Relaxed point defects in Cs4YLa3Se8 (R-3m)

Each is one defect in a periodic cell, named by the atoms that it adds and removes. Nearby atoms may have rearranged, and its site needn't be the most stable one. Unless it was free, the lattice is the bulk crystal's, which may come from another functional.

Cs in place of one La atom (Cs13La8Se24Y3, charge -2), relaxed in r2SCAN:
48
Lattice="-4.4269 2.5559 8.3752 8.8539 -5.1118 8.3752 13.2808 7.6677 0" pbc="T T T"
Se 4.411 2.562 2.568
Se 8.852 2.633 2.587
Se 10.994 6.32 2.585
Se 15.503 6.373 2.586
La 2.21 1.273 4.183
La 6.648 1.251 4.217
La 4.436 5.092 4.182
Y 8.855 5.109 4.183
La 13.275 5.14 4.183
Y 17.683 5.109 4.206
Se 11.022 3.926 5.748
Se 4.397 -0.069 5.809
Se 0.019 -0.009 5.812
Se 2.212 3.846 5.776
Se 6.713 3.903 5.779
Se 15.491 3.859 5.779
Se 8.857 7.591 5.773
Se 8.865 0.349 5.959
Cs 11.038 -1.279 8.311
Cs 2.245 -1.278 8.43
Cs 6.643 -1.279 8.372
Cs 17.584 2.338 8.361
Cs 4.47 2.503 8.446
Cs 0.002 2.553 8.367
Cs 13.282 2.557 8.373
Cs 8.983 2.772 8.381
Cs 2.197 6.33 8.373
Cs 6.641 6.39 8.368
Cs 11.093 6.453 8.364
Se 17.701 4.759 10.785
Se 8.89 -2.483 10.926
Se 1.855 1.363 10.924
Se 7.029 1.391 10.862
Se 13.251 5.189 10.945
Se 11.07 1.249 10.957
Se 15.547 1.184 10.991
Se 8.878 5.167 10.967
La 6.645 -3.808 12.527
Y 8.881 -0.002 12.536
La 15.491 3.849 12.548
Cs 4.43 -0.001 12.561
La 6.641 3.816 12.568
La 11.073 3.83 12.558
Se 7.004 -1.362 14.197
Se 8.887 2.483 14.168
Se 13.262 2.5 14.159
Se 15.11 6.276 14.255
Cs 4.389 -2.501 16.673

Cs in place of one La atom (Cs13La8Se24Y3, charge -1, atomic moments summing to 0.6 μB), loosely relaxed in r2SCAN:
48
Lattice="-4.4269 2.5559 8.3752 8.8539 -5.1118 8.3752 13.2808 7.6677 0" pbc="T T T"
Se 4.422 2.553 2.553
Se 8.849 2.628 2.596
Se 11.002 6.31 2.584
Se 15.509 6.371 2.593
La 2.225 1.283 4.183
La 6.638 1.293 4.24
La 11.076 1.292 4.208
La 4.438 5.086 4.179
Y 8.857 5.112 4.183
La 13.273 5.119 4.188
Y 17.638 5.103 4.213
Se 4.398 -0.078 5.81
Se 0.014 -0.002 5.791
Se 2.194 3.856 5.78
Se 6.717 3.915 5.786
Se 11.014 3.933 5.762
Se 15.498 3.861 5.791
Se 8.86 7.59 5.777
Se 8.86 0.337 5.948
Cs 11.049 -1.262 8.329
Cs 6.64 -1.278 8.37
Cs 17.592 2.35 8.358
Cs 4.47 2.521 8.421
Cs 0.004 2.56 8.373
Cs 13.283 2.557 8.368
Cs 8.972 2.765 8.381
Cs 2.202 6.339 8.38
Cs 6.646 6.389 8.373
Cs 11.075 6.435 8.366
Cs 15.522 6.37 8.413
Se 17.704 4.78 10.786
Se 8.885 -2.487 10.94
Se 1.857 1.341 10.934
Se 7.019 1.369 10.878
Se 15.548 1.18 10.984
Se 11.072 1.255 10.96
Se 8.871 5.16 10.957
Se 13.254 5.189 10.957
Y 8.926 0.008 12.526
La 15.498 3.823 12.534
La 19.915 3.821 12.504
Cs 4.43 -0.002 12.56
La 11.065 3.84 12.557
Se 13.265 2.506 14.145
Se 7.004 -1.341 14.185
Se 8.887 2.474 14.16
Se 15.118 6.299 14.238
Cs 4.388 -2.523 16.691

Cs in place of one Y atom (Cs13La9Se24Y2, charge -2), loosely relaxed in r2SCAN:
48
Lattice="-4.4269 2.5559 8.3752 8.8539 -5.1118 8.3752 13.2808 7.6677 0" pbc="T T T"
Se 1.915 -1.106 2.5
Se 4.423 2.575 2.55
Se 8.896 2.716 2.609
Se 10.959 6.373 2.596
La -2.207 1.278 4.185
La 2.191 1.306 4.214
La 6.671 1.31 4.182
La 11.06 1.278 4.185
Y 8.869 5.133 4.184
La 13.248 5.108 4.216
Se 6.752 3.946 5.749
Se 8.874 0.003 5.835
Se 2.131 3.925 5.779
Se 10.946 3.863 5.783
Se 8.892 7.565 5.766
Se 4.439 0.407 5.945
Se 13.26 7.676 5.851
Se 15.156 3.623 5.952
Cs 6.608 -1.264 8.314
Cs 17.677 2.581 8.312
Cs 11.018 -1.358 8.369
Cs 13.115 2.269 8.37
Cs 0.034 2.525 8.424
Cs 8.856 2.553 8.367
Cs 4.595 2.845 8.373
Cs 2.217 6.389 8.373
Cs 11.109 6.375 8.424
Cs 15.491 6.39 8.37
Cs 6.683 6.469 8.373
Se 2.552 1.488 10.784
Se 13.269 4.712 10.786
Se 4.449 -2.57 10.902
Se 8.834 5.104 10.921
Se 8.815 -2.451 10.966
Se 6.767 1.249 10.962
Se 10.951 1.164 10.993
Se 15.584 1.186 10.961
La 4.456 0.007 12.528
La 15.503 3.805 12.529
Cs 0.002 0 12.555
Y 8.838 -0.029 12.56
La 13.282 0.006 12.558
La 11.051 3.8 12.559
Se 6.744 -1.26 14.147
Se 8.813 2.401 14.122
Se 2.51 -1.45 14.242
Se 13.284 2.536 14.204
Cs 4.424 -2.552 16.744

Cs in place of one Y atom (Cs13La9Se24Y2, charge -1, atomic moments summing to 0.6 μB), loosely relaxed in r2SCAN:
48
Lattice="-4.4269 2.5559 8.3752 8.8539 -5.1118 8.3752 13.2808 7.6677 0" pbc="T T T"
Cs 6.636 3.832 -0.001
Se 4.421 2.57 2.541
Se 15.203 6.551 2.502
Se 8.896 2.708 2.615
Se 10.972 6.371 2.596
La 2.195 1.349 4.221
La 6.665 1.345 4.185
La 4.427 5.103 4.182
Y 8.867 5.133 4.184
La 13.208 5.09 4.223
Se -0.013 0.007 5.825
Se 8.867 0.003 5.802
Se 2.126 3.934 5.785
Se 10.937 3.86 5.788
Se 6.754 3.952 5.758
Se 8.891 7.567 5.777
Se 4.43 0.381 5.939
Se 15.175 3.638 5.944
Cs 6.606 -1.25 8.338
Cs 17.673 2.568 8.342
Cs 2.218 -1.281 8.373
Cs 11.032 -1.347 8.373
Cs 13.118 2.285 8.367
Cs 0.035 2.553 8.405
Cs 8.854 2.561 8.375
Cs 4.591 2.827 8.373
Cs 11.091 6.357 8.409
Cs 6.684 6.455 8.375
Se 2.54 1.478 10.805
Se 13.277 4.724 10.811
Se 4.442 -2.564 10.896
Se 8.839 5.11 10.917
Se 8.816 -2.46 10.972
Se 10.96 1.162 10.988
Se 15.577 1.179 10.959
Se 6.766 1.254 10.958
La 4.5 0.006 12.515
La 15.527 3.769 12.517
Cs 0 0.001 12.557
Y 8.841 -0.019 12.556
La 6.649 3.838 12.558
La 11.029 3.776 12.555
La 19.914 3.836 12.558
Se 6.741 -1.258 14.148
Se 8.813 2.398 14.134
Se 2.497 -1.436 14.245
Se 13.289 2.541 14.181
Cs 4.426 -2.557 16.745

La in place of one Se atom (Cs12La10Se23Y3, charge +1, atomic moments summing to 1.8 μB), relaxed in r2SCAN:
48
Lattice="-4.4269 2.5559 8.3752 8.8539 -5.1118 8.3752 13.2808 7.6677 0" pbc="T T T"
Se 4.517 2.531 2.588
Se 8.848 2.684 2.61
Se 15.584 6.156 2.648
Se 11.027 6.356 2.617
La 2.448 0.984 4.108
La 6.717 1.281 4.24
La 11.047 1.369 4.18
Y 8.842 5.131 4.185
La 13.27 5.091 4.24
La 0.843 3.007 5.73
Se 4.567 -0.17 5.829
Se 8.923 0.003 5.839
Se 0.007 0.054 5.815
Se 6.699 3.899 5.761
Se 10.976 3.912 5.774
Se 15.588 3.88 5.805
Se 8.897 7.601 5.772
Cs 8.84 2.631 8.332
Cs 6.747 -1.316 8.423
Cs 11.178 -1.272 8.379
Cs 2.28 -1.238 8.389
Cs 15.498 -1.221 8.368
Cs 17.706 2.529 8.392
Cs -4.356 2.556 8.404
Cs 4.437 2.586 8.362
Cs 13.314 2.587 8.366
Cs 11.08 6.335 8.376
Cs 6.65 6.395 8.372
Cs -0.05 2.346 8.829
Se 11.053 1.325 10.917
Se 6.526 1.374 10.859
Se 4.452 -2.541 10.963
Se 15.544 1.232 10.984
Se 8.861 5.155 10.956
Se 13.343 5.201 11.007
Se 9.012 -2.381 11.144
Se 2.2 1.204 11.074
Y 8.719 0.397 12.232
La 13.302 -0.006 12.528
La 19.896 3.812 12.513
La 4.454 0.001 12.608
La 15.517 3.808 12.575
La 11.096 3.888 12.555
Y 13.379 7.581 12.659
Se 6.82 -1.186 14.142
Se 8.854 2.557 14.088
Se 13.277 2.526 14.151
Se 15.498 6.367 14.2

La in place of one Se atom (Cs12La10Se23Y3, charge +3, atomic moments summing to 1 μB), relaxed in r2SCAN:
48
Lattice="-4.4269 2.5559 8.3752 8.8539 -5.1118 8.3752 13.2808 7.6677 0" pbc="T T T"
Se 8.681 2.704 2.562
Se 11.066 6.255 2.613
Se 4.177 2.655 2.893
La 2.462 0.568 4.093
La 10.857 1.559 4.142
La 11.123 8.822 4.099
La 13.294 5.013 4.229
Y 8.885 5.142 4.166
La 6.628 1.265 4.286
La 4.749 5.232 4.277
Se 8.958 7.531 5.725
Se 8.906 -0.006 5.795
Se 0.124 0.164 5.828
Se 6.798 3.86 5.837
Se 10.976 3.958 5.78
Se 4.587 -0.272 5.898
Se 15.597 3.899 5.87
Se 13.15 0.367 6.019
Cs 4.232 2.6 8.229
Cs 8.931 9.892 8.279
Cs 11.043 -1.275 8.417
Cs 15.382 -1.217 8.432
Cs 8.946 2.526 8.396
Cs 17.81 2.612 8.432
Cs 11.133 6.241 8.354
Cs 6.714 6.308 8.432
Cs 2.253 -1.267 8.47
Cs 6.814 -1.317 8.488
Cs 13.281 2.734 8.517
Cs -0.079 2.565 8.566
Se 6.349 1.554 10.732
Se 9.071 -3.126 10.753
Se 11.251 8.459 10.919
Se 4.508 -2.536 11.021
Se 2.114 1.259 11.03
Se 15.608 1.285 10.96
Se 8.906 5.019 11.042
Se 13.337 5.107 11.115
Se 10.848 1.011 11.434
La 4.376 0.046 12.516
Y 8.273 1.054 12.536
La 15.599 3.84 12.63
La 11.135 3.915 12.747
Y 13.425 7.504 12.674
La 10.011 -1.553 12.88
Se 7.135 -1.115 13.903
Se 2.304 -1.281 14.206
Se 13.34 2.553 14.288

La in place of one Se atom (Cs12La10Se23Y3, charge +5), loosely relaxed in r2SCAN:
48
Lattice="-4.4269 2.5559 8.3752 8.8539 -5.1118 8.3752 13.2808 7.6677 0" pbc="T T T"
Se 8.747 2.695 2.638
Se 11.127 6.395 2.674
Se 4.146 2.723 2.903
La 2.228 0.546 3.971
La 10.938 1.388 4.192
La 13.244 4.943 4.246
Y 9.036 5.165 4.208
La 6.616 1.294 4.294
La 11.074 8.93 4.293
La 2.171 3.921 4.577
Se 4.346 -0.116 5.775
Se 0.109 0.007 5.834
Se 8.799 0.034 5.831
Se 10.982 3.838 5.811
Se 15.591 3.816 5.816
Se 6.691 3.97 5.764
Se 8.914 7.593 5.822
Cs 10.992 -1.241 8.338
Cs 13.309 2.584 8.349
Cs 17.919 2.659 8.338
Cs 6.584 -1.281 8.373
Cs -0.128 2.455 8.45
Cs 8.818 2.613 8.369
Cs 4.254 2.654 8.369
Cs 11.08 6.164 8.356
Cs 8.845 10.188 8.353
Cs 15.529 -1.12 8.461
Cs 15.512 6.326 8.458
Cs 6.702 6.4 8.456
Se 6.345 1.447 10.757
Se 15.963 1.461 10.822
Se 11.14 8.485 10.836
Se 4.528 -2.51 11.031
Se 2.034 1.309 11.007
Se 8.861 4.998 11.03
Se 13.312 5.058 11.05
Se 10.971 0.994 11.238
Se 9.075 -2.312 11.297
Y 8.179 0.377 12.318
La 13.948 0.363 12.302
La 4.264 0.062 12.564
La 15.624 3.952 12.624
Y 13.322 7.489 12.58
La 11.087 3.832 12.658
Se 6.753 -1.134 14.137
Se 8.807 2.353 14.138
Se 2.166 -1.205 14.181
Se 13.314 2.422 14.199

La in place of one Se atom (Cs12La10Se23Y3, charge -1), loosely relaxed in r2SCAN:
48
Lattice="-4.4269 2.5559 8.3752 8.8539 -5.1118 8.3752 13.2808 7.6677 0" pbc="T T T"
Se 2.373 -1.371 2.505
Se 10.915 6.299 2.516
Se 4.344 2.503 2.619
Se 8.816 2.616 2.625
Y 4.421 -2.554 4.2
La 2.026 1.17 4.186
La 6.589 1.251 4.226
La 11.064 1.337 4.217
La 4.382 5.086 4.217
Y 8.857 5.114 4.195
La 13.281 5.334 4.193
La 11.269 8.827 4.203
Se 4.395 -0.121 5.811
Se 8.852 0.007 5.827
Se 2.102 3.876 5.802
Se 6.675 3.851 5.79
Se 10.975 3.909 5.806
Se 15.582 3.919 5.813
Se 8.877 7.544 5.81
La 0.036 0.001 5.916
Cs 6.633 -1.275 8.383
Cs 15.46 -1.275 8.403
Cs 11.088 -1.243 8.382
Cs 4.39 2.54 8.375
Cs 0.022 2.637 8.438
Cs 8.835 2.583 8.405
Cs 13.279 2.595 8.376
Cs 17.702 2.559 8.382
Cs 11.01 6.328 8.438
Cs 6.622 6.352 8.383
Cs 8.882 10.205 8.379
Cs 2.301 -1.329 8.465
Se 8.854 -2.378 10.891
Se 4.504 -2.6 11.001
Se 2.166 1.221 10.998
Se 15.532 1.23 11.002
Se 6.701 1.272 11.004
Se 10.998 1.277 11.001
Se 8.86 5.213 10.994
Se 13.307 5.18 10.997
La 4.476 -0.03 12.605
Y 8.852 -0.005 12.57
La 15.544 3.806 12.605
La 11.066 3.889 12.6
Se 2.173 -1.255 14.168
Se 6.76 -1.24 14.185
Se 8.854 2.519 14.163
Se 13.274 2.553 14.205

La in place of one Se atom (Cs12La10Se23Y3, charge -3), loosely relaxed in r2SCAN:
48
Lattice="-4.4269 2.5559 8.3752 8.8539 -5.1118 8.3752 13.2808 7.6677 0" pbc="T T T"
Se 4.472 2.516 2.472
Se 8.868 2.638 2.617
Se 10.987 6.328 2.597
Se 2.275 -1.272 2.659
Y 4.429 -2.526 4.202
La 6.605 1.288 4.175
Y 8.817 5.08 4.204
La 13.293 5.149 4.204
La 2.245 1.492 4.291
La 4.234 4.952 4.31
Se 4.499 -0.149 5.792
Se 8.864 -0.014 5.838
Se 6.802 3.829 5.798
Se 11.016 3.876 5.786
Se 15.565 3.866 5.778
Se 8.851 7.575 5.776
Se 13.217 7.656 5.846
La 2.231 3.81 6.088
Cs 11.144 -1.33 8.337
Cs 2.225 -1.186 8.337
Cs 6.561 6.325 8.336
Cs 6.64 -1.286 8.376
Cs 4.699 2.404 8.38
Cs 8.85 2.537 8.375
Cs 13.318 2.536 8.379
Cs 17.68 2.568 8.404
Cs 11.045 6.388 8.4
Cs 8.876 10.184 8.388
Cs 15.532 -1.131 8.483
Cs -0.126 2.443 8.477
Se 8.793 -2.535 10.832
Se 11.006 1.304 10.835
Se 8.834 5.135 10.928
Se 17.669 5.103 10.933
Se 2.141 1.21 10.989
Se 15.506 1.208 11.041
Se 6.663 1.253 10.987
Se 13.292 5.195 10.973
Y 8.931 -0.057 12.372
La 6.671 -3.811 12.549
La 11.056 3.782 12.546
La 4.452 -0.008 12.579
La 6.657 3.798 12.578
La 15.46 3.783 12.586
Se 6.676 -1.292 14.147
Se 8.882 2.505 14.142
Se 13.242 2.604 14.226
Se 15.423 6.392 14.166

La in place of one Se atom (Cs12La10Se23Y3, charge +2, atomic moments summing to 0.3 μB), loosely relaxed in r2SCAN:
48
Lattice="-4.4269 2.5559 8.3752 8.8539 -5.1118 8.3752 13.2808 7.6677 0" pbc="T T T"
Se 8.707 2.691 2.574
Se 11.056 6.249 2.601
Se 4.23 2.642 2.857
La 2.472 0.612 4.115
La 10.902 1.511 4.15
La 11.131 8.828 4.096
La 13.291 5.018 4.218
Y 8.883 5.124 4.166
La 6.651 1.261 4.282
La 4.682 5.223 4.292
Se 8.959 7.522 5.725
Se 8.93 -0.03 5.797
Se 0.106 0.125 5.831
Se 6.794 3.853 5.83
Se 10.973 3.946 5.777
Se 4.604 -0.254 5.916
Se 15.6 3.926 5.863
Se 13.2 0.416 6.07
Cs 4.215 2.626 8.234
Cs 8.922 9.881 8.271
Cs 11.058 -1.271 8.437
Cs 15.402 -1.239 8.427
Cs 8.951 2.502 8.395
Cs 17.799 2.602 8.434
Cs 11.136 6.234 8.356
Cs 6.717 6.298 8.423
Cs 2.259 -1.253 8.475
Cs 6.833 -1.338 8.49
Cs -0.092 2.581 8.534
Cs 13.273 2.763 8.539
Se 9.052 -3.141 10.736
Se 6.338 1.523 10.707
Se 11.229 8.483 10.912
Se 4.496 -2.555 11.002
Se 2.1 1.269 11.018
Se 15.59 1.274 10.973
Se 8.926 5.003 11.039
Se 13.343 5.13 11.121
Se 10.851 1.063 11.398
La 4.39 0.032 12.497
Y 8.271 1.083 12.578
La 15.592 3.828 12.63
Y 13.421 7.526 12.67
La 11.147 3.896 12.763
La 9.965 -1.509 12.883
Se 7.055 -1.122 13.902
Se 2.296 -1.284 14.199
Se 13.363 2.567 14.312

La in place of one Se atom (Cs12La10Se23Y3, charge +4, atomic moments summing to 0.6 μB), loosely relaxed in r2SCAN:
48
Lattice="-4.4269 2.5559 8.3752 8.8539 -5.1118 8.3752 13.2808 7.6677 0" pbc="T T T"
Se 8.651 2.7 2.572
Se 11.082 6.272 2.62
Se 4.074 2.674 3.083
La 2.499 0.402 4.069
La 10.853 1.531 4.13
La 11.091 8.826 4.113
La 13.279 4.971 4.197
Y 8.906 5.149 4.161
La 4.82 5.33 4.196
La 6.622 1.277 4.333
La 1.172 3.394 4.475
Se 8.957 7.523 5.732
Se 8.895 0.004 5.808
Se 0.196 0.341 5.844
Se 6.762 3.902 5.831
Se 10.973 3.936 5.753
Se 15.59 3.913 5.839
Se 4.569 -0.28 5.923
Se 13.145 0.346 6.003
Cs 4.236 2.6 8.286
Cs 11.156 6.202 8.3
Cs 8.912 9.885 8.266
Cs 11.052 -1.252 8.41
Cs 15.391 -1.156 8.436
Cs 8.95 2.53 8.395
Cs 17.842 2.658 8.414
Cs 6.726 6.333 8.433
Cs 2.232 -1.273 8.485
Cs 6.788 -1.3 8.476
Cs 13.283 2.745 8.484
Cs -0.147 2.622 8.628
Se 9.023 -3.075 10.712
Se 6.379 1.538 10.738
Se 11.223 8.373 10.845
Se 15.667 1.331 10.909
Se 4.512 -2.513 11.031
Se 2.088 1.287 11.037
Se 8.905 5.007 11.036
Se 13.338 5.082 11.122
Se 10.863 0.943 11.493
La 4.374 0.068 12.516
Y 8.291 1.004 12.547
La 15.621 3.865 12.638
La 11.124 3.901 12.745
Y 13.442 7.462 12.664
Se 7.164 -1.14 13.917
Se 2.305 -1.264 14.202
Se 13.341 2.55 14.291

La in place of one Se atom (Cs12La10Se23Y3, charge -2, atomic moments summing to 0.2 μB), loosely relaxed in r2SCAN:
48
Lattice="-4.4269 2.5559 8.3752 8.8539 -5.1118 8.3752 13.2808 7.6677 0" pbc="T T T"
Se 2.374 -1.372 2.514
Se 10.91 6.283 2.483
Se 4.369 2.542 2.641
Se 8.811 2.606 2.61
Y 4.423 -2.553 4.194
La -2.017 1.166 4.154
La 2.016 1.173 4.19
La 6.585 1.245 4.229
La 11.05 1.329 4.218
La 4.375 5.098 4.222
Y 8.859 5.117 4.183
La 13.275 5.34 4.195
Se 4.428 -0.131 5.796
Se 2.098 3.917 5.793
Se 6.674 3.853 5.791
Se 10.936 3.89 5.793
Se 15.61 3.896 5.794
Se 8.864 7.53 5.79
La -0.02 0.027 5.911
Se 8.851 0.005 5.853
Cs 4.325 2.502 8.345
Cs 13.279 2.678 8.348
Cs 6.621 -1.284 8.382
Cs 15.46 -1.263 8.405
Cs 11.111 -1.248 8.384
Cs -4.347 2.51 8.368
Cs 8.828 2.575 8.404
Cs 17.705 2.571 8.383
Cs 6.637 6.333 8.384
Cs 2.429 -1.398 8.509
Cs 0.023 2.721 8.472
Cs 10.919 6.288 8.47
Se 8.866 -2.363 10.858
Se 4.496 -2.596 11.036
Se 2.184 1.224 11.021
Se 15.525 1.239 10.985
Se 6.691 1.271 10.987
Se 11.003 1.289 10.985
Se 8.841 5.17 11.026
Se 13.311 5.167 11.018
La 4.481 -0.027 12.617
Y 8.853 -0.008 12.56
La 15.538 3.803 12.614
La 11.076 3.893 12.606
Se 2.187 -1.262 14.184
Se 6.769 -1.221 14.17
Se 8.854 2.517 14.165
Se 13.28 2.549 14.235

La in place of one Cs atom (Cs11La10Se24Y3, charge +2), loosely relaxed in r2SCAN:
48
Lattice="-4.4269 2.5559 8.3752 8.8539 -5.1118 8.3752 13.2808 7.6677 0" pbc="T T T"
Se 2.391 -1.178 2.334
Se 4.376 2.321 2.265
Se 8.862 2.632 2.579
Se 11.007 6.382 2.647
La 6.672 1.286 4.124
Y 8.838 5.11 4.161
La 13.219 5.112 4.213
La 2.174 1.311 4.277
La 11.087 8.925 4.291
Se 4.457 -0.102 5.657
Se 8.806 -0.018 5.722
Se 6.677 3.838 5.693
Se 11.001 3.872 5.739
Se 15.581 3.939 5.661
Se 8.822 7.576 5.75
Se 2.137 3.813 5.932
Se 0.042 0.08 6.006
Cs 15.561 -1.19 8.347
Cs 4.577 2.517 8.349
Cs 10.989 6.274 8.348
Cs 15.635 6.263 8.35
Cs 6.657 -1.283 8.38
Cs 10.962 -1.133 8.384
Cs 8.842 2.553 8.37
Cs 13.288 2.568 8.358
Cs 17.71 2.579 8.35
Cs 21.944 2.59 8.365
Cs 6.627 6.385 8.363
La -0.076 2.531 8.848
Se 1.95 1.354 10.62
Se 13.29 5.201 10.931
Se 4.507 -2.541 11.009
Se 10.992 1.21 11.041
Se 15.531 1.234 10.987
Se 8.84 5.158 10.961
Se 8.854 -2.475 11.079
Se 6.749 1.176 11.055
La 6.648 3.83 12.543
La 11.067 3.856 12.532
La 15.504 3.853 12.525
Y 13.291 7.636 12.488
La 13.273 0.043 12.582
La 4.58 -0.074 12.665
Y 8.896 -0.009 12.664
Se 2.137 -1.163 14.045
Se 8.864 2.5 14.139
Se 13.295 2.55 14.126
Se 6.818 -1.304 14.426

La in place of one Cs atom (Cs11La10Se24Y3, charge +1, atomic moments summing to 0.4 μB), relaxed in r2SCAN:
48
Lattice="-4.4269 2.5559 8.3752 8.8539 -5.1118 8.3752 13.2808 7.6677 0" pbc="T T T"
Se 2.364 -1.217 2.393
Se 4.403 2.378 2.352
Se 8.878 2.64 2.596
Se 11.013 6.385 2.645
La 6.656 1.29 4.12
La 2.203 1.285 4.214
La 4.396 5.067 4.185
Y 8.846 5.119 4.169
La 13.291 5.173 4.196
La -2.193 1.265 4.297
Se 4.463 -0.105 5.677
Se 8.818 -0.009 5.726
Se 6.69 3.838 5.713
Se 11.022 3.895 5.729
Se 15.586 3.915 5.686
Se 8.824 7.578 5.769
Se 2.091 3.806 5.933
Se 0.023 0.119 6.014
Cs 4.533 2.533 8.343
Cs 11.015 6.342 8.35
Cs 15.606 6.285 8.331
Cs 6.656 -1.282 8.374
Cs 15.519 -1.252 8.368
Cs 10.993 -1.168 8.396
Cs 8.861 2.572 8.372
Cs 13.285 2.564 8.354
Cs 17.7 2.552 8.353
Cs 21.997 2.583 8.377
Cs 6.637 6.39 8.363
La -0.018 2.53 8.72
Se 1.983 1.336 10.671
Se 4.491 -2.546 11.004
Se 6.736 1.195 11.035
Se 10.99 1.206 11.034
Se 15.528 1.224 10.987
Se 8.847 5.166 10.971
Se 13.291 5.179 10.957
Se 8.836 -2.466 11.063
La 6.661 3.849 12.55
La 11.059 3.842 12.543
La 15.502 3.819 12.537
Y 13.276 7.653 12.483
La 4.525 -0.04 12.612
Y 8.882 -0.015 12.662
Se 2.13 -1.183 14.043
Se 8.858 2.499 14.148
Se 13.281 2.519 14.115
Se 6.776 -1.276 14.375

Y in place of one Se atom (Cs12La9Se23Y4, charge +1, atomic moments summing to 1.4 μB), loosely relaxed in r2SCAN:
48
Lattice="-4.4269 2.5559 8.3752 8.8539 -5.1118 8.3752 13.2808 7.6677 0" pbc="T T T"
Se 4.57 2.565 2.533
Se 8.849 2.689 2.608
Se 15.561 6.089 2.618
Se 11.025 6.364 2.608
La 2.514 0.987 4.017
La 6.722 1.275 4.234
La 11.043 1.376 4.184
Y 8.85 5.126 4.188
La 13.271 5.12 4.249
Y 0.708 3.024 5.695
Se 4.564 -0.174 5.818
Se 8.919 -0.001 5.847
Se 0.087 0.165 5.805
Se 6.703 3.905 5.759
Se 10.981 3.909 5.784
Se 15.58 3.886 5.823
Se 8.886 7.59 5.793
Cs 4.408 2.598 8.336
Cs 6.751 -1.316 8.433
Cs 11.151 -1.268 8.394
Cs 2.28 -1.227 8.386
Cs -4.385 2.533 8.392
Cs 17.709 2.536 8.384
Cs 8.847 2.625 8.352
Cs 13.309 2.592 8.376
Cs 11.101 6.318 8.359
Cs 6.645 6.393 8.377
Cs -0.097 2.354 8.806
Se 4.45 -2.546 10.941
Se 11.054 1.336 10.914
Se 6.531 1.373 10.857
Se 15.537 1.218 10.999
Se 8.858 5.163 10.969
Se 13.347 5.192 10.991
Se 2.187 1.205 11.064
Se 9.054 -2.366 11.228
Y 8.72 0.404 12.263
La 13.278 -0.011 12.544
La 19.87 3.808 12.545
La 4.463 -0.007 12.599
La 15.514 3.822 12.577
La 11.101 3.897 12.559
Y 13.373 7.569 12.651
Se 6.833 -1.187 14.145
Se 8.858 2.561 14.108
Se 13.287 2.527 14.163
Se 15.492 6.379 14.213
Cs 11.092 1.299 16.72

Y in place of one Se atom (Cs12La9Se23Y4, charge +3, atomic moments summing to 1 μB), relaxed in r2SCAN:
48
Lattice="-4.4269 2.5559 8.3752 8.8539 -5.1118 8.3752 13.2808 7.6677 0" pbc="T T T"
Se 4.499 2.568 2.598
Se 8.84 2.667 2.596
Se 15.589 6.12 2.602
Se 11.04 6.32 2.596
La 2.556 0.906 4.009
La 11.039 1.373 4.181
La 13.28 5.038 4.22
Y 8.856 5.094 4.179
La 6.748 1.297 4.262
Y 0.348 2.926 5.68
Se 4.54 -0.144 5.82
Se 8.921 0.005 5.839
Se 0.113 0.175 5.809
Se 6.695 3.911 5.757
Se 10.994 3.914 5.761
Se 15.585 3.906 5.801
Se 8.889 7.574 5.758
Cs 4.402 2.594 8.345
Cs 8.858 2.642 8.335
Cs 2.287 -1.268 8.412
Cs 6.759 -1.313 8.421
Cs 11.12 -1.197 8.405
Cs 17.715 2.537 8.359
Cs 13.313 2.606 8.363
Cs 11.095 6.309 8.361
Cs 6.669 6.38 8.374
Cs 8.885 10.166 8.376
Cs 0.038 2.364 8.875
Se 6.539 1.36 10.864
Se 4.46 -2.525 10.962
Se 15.59 1.248 10.958
Se 11.095 1.322 10.954
Se 8.878 5.141 10.975
Se 13.344 5.205 11.006
Se 2.19 1.227 11.08
Se 9.077 -2.329 11.326
Y 8.765 0.521 12.229
La 19.766 3.698 12.446
La 13.425 0.073 12.478
La 4.409 0.038 12.591
La 15.503 3.842 12.578
La 11.122 3.905 12.577
Y 13.385 7.552 12.661
Se 8.864 2.557 14.12
Se 2.222 -1.279 14.202
Se 6.748 -1.174 14.229
Se 13.302 2.513 14.157
Cs 11.091 1.302 16.722

Y in place of one Se atom (Cs12La9Se23Y4, charge +5), relaxed in r2SCAN:
48
Lattice="-4.4269 2.5559 8.3752 8.8539 -5.1118 8.3752 13.2808 7.6677 0" pbc="T T T"
Se 8.744 2.699 2.623
Se 11.109 6.385 2.677
Se 4.182 2.697 2.874
La 2.248 0.507 4.059
La 10.942 1.398 4.181
Y 9.027 5.154 4.217
La 6.652 1.274 4.291
La 13.233 4.951 4.253
La 11.044 8.905 4.304
Se 4.397 -0.147 5.798
Se 0.08 -0.017 5.849
Se 8.811 0.027 5.826
Se 10.982 3.841 5.819
Se 15.59 3.85 5.832
Se 6.751 3.936 5.801
Se 8.898 7.582 5.826
Cs 10.987 -1.227 8.293
Cs 6.62 -1.283 8.397
Cs 15.515 -1.127 8.431
Cs -0.115 2.469 8.433
Cs 4.282 2.639 8.353
Cs 8.85 2.584 8.396
Cs 13.311 2.599 8.377
Cs 17.891 2.661 8.374
Cs 11.073 6.18 8.37
Cs 8.84 10.18 8.378
Cs 15.516 6.328 8.472
Cs 6.707 6.403 8.471
Se 6.373 1.437 10.777
Se 15.906 1.428 10.857
Se 11.148 8.506 10.855
Se 4.526 -2.519 11.028
Se 2.039 1.302 11.003
Se 8.875 5.014 11.026
Se 13.308 5.08 11.053
Se 9.004 -2.347 11.238
Se 10.957 1.04 11.263
Y 8.164 0.406 12.406
La 13.957 0.359 12.443
Y 11.005 -1.257 12.482
La 4.271 0.052 12.557
La 15.613 3.954 12.626
Y 13.336 7.495 12.595
La 11.091 3.887 12.69
Se 2.172 -1.207 14.193
Se 6.724 -1.151 14.152
Se 8.778 2.436 14.152
Se 13.34 2.509 14.23
